Relaxed structures: Ge/Si0.0625Ge0.9375 on Ge(001)

Each layer is strained to the substrate's lattice, and an alloy is one quasirandom cell.

A superlattice of the two layers (Ge93Si3), relaxed in r2SCAN:
96
Lattice="7.9903 0 0 0 7.9903 0 0 0 33.8293" pbc="T T T"
Ge 3.995 0 0.708
Ge 0.007 3.998 0.694
Ge 3.989 3.996 0.698
Ge 0.001 7.988 0.704
Ge 1.997 3.996 2.116
Ge 5.994 3.996 2.105
Ge 1.997 7.989 2.118
Ge 5.994 7.989 2.116
Ge 1.997 1.998 3.528
Ge 5.994 2 3.524
Ge 1.997 5.992 3.529
Ge 5.993 5.991 3.526
Ge 0 1.998 4.94
Ge 3.996 1.998 4.939
Ge 0 5.992 4.94
Ge 3.996 5.992 4.94
Ge -0.001 0 6.352
Ge 3.996 0 6.352
Ge 0 3.995 6.353
Ge 3.995 3.995 6.353
Ge 1.998 0 7.766
Ge 5.993 0 7.766
Ge 1.998 3.995 7.766
Ge 5.993 3.995 7.766
Ge 1.998 1.998 9.179
Ge 5.992 1.998 9.178
Ge 1.998 5.992 9.179
Ge 5.993 5.993 9.178
Ge 3.996 1.998 10.592
Ge 7.989 1.998 10.592
Ge 3.996 5.992 10.592
Ge 7.989 5.992 10.593
Ge 0 0 12.004
Ge 3.995 0 12.004
Ge 3.997 3.995 12.008
Ge 7.989 3.995 12.007
Ge 1.997 3.996 13.417
Ge 5.993 3.996 13.427
Ge 1.997 7.989 13.416
Ge 5.993 7.989 13.417
Ge 1.995 1.997 14.827
Ge 5.995 1.991 14.836
Ge 1.997 5.993 14.829
Ge 5.993 5.999 14.838
Ge 0.005 1.992 16.247
Ge 3.99 1.992 16.243
Ge 0.005 5.998 16.246
Ge 3.99 5.998 16.246
Ge 0.001 3.996 17.649
Ge 3.994 3.993 17.647
Ge 0.028 -0.001 17.673
Ge 3.966 0.002 17.672
Si 1.996 0 19.058
Ge 5.993 0 19.058
Ge 1.997 3.995 19.058
Ge 5.993 3.995 19.058
Ge 1.997 1.969 20.442
Ge 1.998 6.021 20.444
Ge 5.994 1.997 20.467
Ge 5.993 5.994 20.468
Ge 0.005 1.993 21.868
Ge 3.99 1.993 21.866
Ge 0.005 5.997 21.876
Ge 3.99 5.997 21.868
Ge 0 0.007 23.29
Ge 3.995 0.001 23.281
Ge 0.005 3.989 23.284
Ge 3.99 3.994 23.274
Ge 2.003 0.006 24.695
Ge 5.988 0.006 24.695
Ge 2.003 3.99 24.695
Ge 5.988 3.989 24.695
Ge 2.026 1.998 26.119
Ge 5.964 1.993 26.126
Ge 1.998 5.993 26.094
Ge 5.992 5.997 26.1
Ge 0.005 1.993 27.508
Si 3.991 1.993 27.508
Ge 0.004 5.998 27.507
Ge 3.991 5.997 27.507
Ge 0.028 0.001 28.931
Ge 3.967 0.029 28.907
Ge 0 3.995 28.907
Ge 3.995 3.967 28.883
Si 2.003 0.005 30.306
Ge 5.988 0.005 30.307
Ge 2.003 3.99 30.306
Ge 5.987 3.99 30.307
Ge 1.998 1.969 31.697
Ge 5.992 1.997 31.722
Ge 2.005 6.021 31.686
Ge 5.986 5.994 31.712
Ge 0.006 1.993 33.121
Ge 3.99 1.992 33.123
Ge 0.006 5.998 33.109
Ge 3.99 5.998 33.121
